Relaxed crystal structures

C4S6 (P21/c), relaxed in r2SCAN+rVV10:
{"group": "P2_1/c", "cell": {"a": 5.746, "b": 6.675, "c": 10.449, "beta": 108.72}, "sites": [["C", "4e", 0.0745, 0.0068, 0.4607], ["C", "4e", 0.2141, 0.6883, 0.6035], ["S", "4e", 0.0282, 0.2098, 0.3531], ["S", "4e", 0.2892, 0.6811, 0.9784], ["S", "4e", 0.3657, 0.0119, 0.179]]}

C6O3N6 (P63/m), relaxed in r2SCAN+rVV10:
{"group": "P6_3/m", "cell": {"a": 9.008, "c": 5.842}, "sites": [["C", "6h", 0.0713, 0.3585, 0.25], ["C", "6h", 0.5094, 0.2113, 0.25], ["O", "6h", 0.2184, 0.7806, 0.25], ["N", "6h", 0.3401, 0.0829, 0.25], ["N", "6h", 0.5361, 0.3703, 0.25]]}
